Relaxed structures: F-43m AlP(100) on Fm-3m BaO(100)

2 cells of AlP(100) on 2 of BaO(100), with [001] along [001]; the film is strained by +1.0% and +1.0% in the plane and −0.9% along its normal. The learned potential PET-MAD placed the film on the substrate, for up to three pairs of terminations. DFT then relaxed up to 6 Å on each side of the interface, with the rest of the substrate held and the rest of the film rigid, and the same atoms of each slab alone.

The interface (14 Al, 14 Ba, 14 O and 14 P atoms), relaxed in r2SCAN+rVV10:
56
Lattice="3.9007 3.9007 0 -3.9007 3.9007 0 0 0 50.4" pbc="T T F"
Ba -0.001 3.9 7.302
Ba 3.9 3.9 7.302
O -1.955 5.843 7.44
O 1.946 5.843 7.44
Ba -1.947 1.954 10.032
Ba 1.953 1.954 10.032
O -0.007 3.905 9.974
O 3.893 3.905 9.974
Ba 0 0 12.812
O -1.95 1.95 12.812
O 1.95 1.95 12.812
Ba 0 3.901 12.812
O 0 0 15.57
Ba -1.95 1.95 15.57
Ba 1.95 1.95 15.57
O 0 3.901 15.57
Ba 0 0 18.328
O -1.95 1.95 18.328
O 1.95 1.95 18.328
Ba 0 3.901 18.328
O -0.032 0.075 21.125
Ba 1.942 1.952 21.061
O -0.03 3.832 21.125
Ba 1.923 5.852 21.085
O -1.577 5.854 23.487
Ba -0.031 3.919 23.934
Ba 3.869 3.889 23.934
O -1.945 1.954 24.23
Al 1.917 5.855 26.006
P 1.88 3.728 26.779
P -2.02 4.081 26.779
Al -0.069 3.909 28.174
Al 3.832 3.9 28.174
P -0.073 1.955 29.529
P -0.068 5.855 29.536
Al 1.878 1.955 30.885
Al 1.881 5.856 30.888
P -2.021 3.905 32.242
P 1.879 3.905 32.242
Al -0.071 3.905 33.595
Al 3.83 3.905 33.595
P -0.071 1.955 34.948
P -0.071 5.856 34.948
Al 1.879 1.955 36.301
Al 1.879 5.856 36.301
P -2.021 3.905 37.654
P 1.879 3.905 37.654
Al -0.07 3.912 38.993
Al 3.83 3.91 39.017
P -0.072 1.977 40.354
P -0.072 5.846 40.357
Al 1.877 1.966 41.733
Al 1.879 5.864 41.733
P -2.259 3.914 43.125
Al -0.074 3.914 43.086
P 2.111 3.916 43.131

The strained slab of F-43m AlP(100) alone (14 Al and 14 P atoms), relaxed in r2SCAN+rVV10:
28
Lattice="3.9007 3.9007 0 -3.9007 3.9007 0 0 0 30.24" pbc="T T F"
P 1.877 3.667 6.921
P -2.024 4.15 6.921
Al 1.875 5.859 6.921
Al -0.073 3.907 8.329
Al 3.827 3.907 8.329
P -0.085 1.956 9.707
P -0.062 5.857 9.708
Al 1.877 1.957 11.053
Al 1.877 5.858 11.068
P -2.025 3.907 12.413
P 1.876 3.907 12.413
Al -0.074 3.907 13.766
Al 3.826 3.907 13.766
P -0.074 1.957 15.119
P -0.074 5.858 15.119
Al 1.876 1.957 16.472
Al 1.876 5.858 16.472
P -2.025 3.907 17.825
P 1.876 3.907 17.825
Al -0.074 3.914 19.165
Al 3.827 3.912 19.188
P -0.076 1.979 20.525
P -0.075 5.848 20.529
Al 1.873 1.968 21.904
Al 1.876 5.866 21.904
P -2.262 3.916 23.296
Al -0.077 3.916 23.258
P 2.107 3.918 23.302

The interface (14 Al, 14 Ba, 14 O and 14 P atoms), relaxed in r2SCAN+rVV10:
56
Lattice="3.9007 3.9007 0 -3.9007 3.9007 0 0 0 51.2" pbc="T T F"
Ba -0.001 3.9 6.758
Ba 3.9 3.9 6.758
O -1.955 5.843 6.897
O 1.946 5.843 6.897
O -0.007 3.905 9.43
O 3.893 3.905 9.43
Ba -1.947 1.954 9.488
Ba 1.953 1.954 9.488
Ba 0 0 12.268
O -1.95 1.95 12.268
O 1.95 1.95 12.268
Ba 0 3.901 12.268
O 0 0 15.026
Ba -1.95 1.95 15.026
Ba 1.95 1.95 15.026
O 0 3.901 15.026
Ba 0 0 17.785
O -1.95 1.95 17.785
O 1.95 1.95 17.785
Ba 0 3.901 17.785
Ba -1.948 1.961 20.51
O -0.003 0.018 20.601
Ba 1.953 1.961 20.568
O 0 3.906 20.601
O -1.922 5.86 23.101
O -1.946 1.978 23.215
Ba 0.001 0.022 23.374
Ba 0.002 3.927 23.374
P -1.944 1.978 25.007
Al -0.661 2.001 26.923
Al 0.675 5.901 26.923
P 0.01 0.052 28.018
P 0.006 3.952 28.018
Al 1.958 3.928 29.37
Al -1.942 3.981 29.375
P -1.942 2.004 30.712
P 1.959 2.006 30.748
Al 0.009 2.006 32.086
Al 0.009 5.907 32.086
P 0.009 0.056 33.439
P 0.009 3.956 33.439
Al -1.942 3.957 34.792
Al 1.959 3.957 34.792
P -1.942 2.006 36.145
P 1.959 2.006 36.145
Al 0.009 2.006 37.498
Al 0.009 5.907 37.498
P 0.01 0.056 38.826
P 0.006 3.957 38.868
Al -1.977 3.962 40.195
Al 1.991 3.963 40.188
P -1.943 2.007 41.558
P 1.954 2.016 41.559
Al 0.005 2.522 42.812
Al 0.008 5.413 42.809
P -0.03 3.968 44.498

The strained slab of F-43m AlP(100) alone (14 Al and 14 P atoms), relaxed in r2SCAN+rVV10:
28
Lattice="3.9007 3.9007 0 -3.9007 3.9007 0 0 0 33.6" pbc="T T F"
P -1.936 2.058 7.09
Al -0.491 2.07 8.754
Al 0.519 5.971 8.754
P 0.015 0.12 10.017
P 0.013 4.021 10.017
Al -1.937 4.04 11.391
Al 1.964 3.997 11.388
P -1.937 2.067 12.732
P 1.964 2.069 12.753
Al 0.013 2.067 14.095
Al 0.013 5.967 14.095
P 0.013 0.116 15.448
P 0.013 4.017 15.448
Al -1.937 4.017 16.801
Al 1.964 4.017 16.801
P -1.937 2.067 18.154
P 1.964 2.067 18.154
Al 0.013 2.067 19.507
Al 0.013 5.967 19.507
P 0.015 0.116 20.835
P 0.01 4.018 20.877
Al -1.973 4.022 22.204
Al 1.996 4.023 22.197
P -1.938 2.068 23.567
P 1.959 2.076 23.568
Al 0.01 2.582 24.821
Al 0.012 5.473 24.818
P -0.025 4.029 26.507
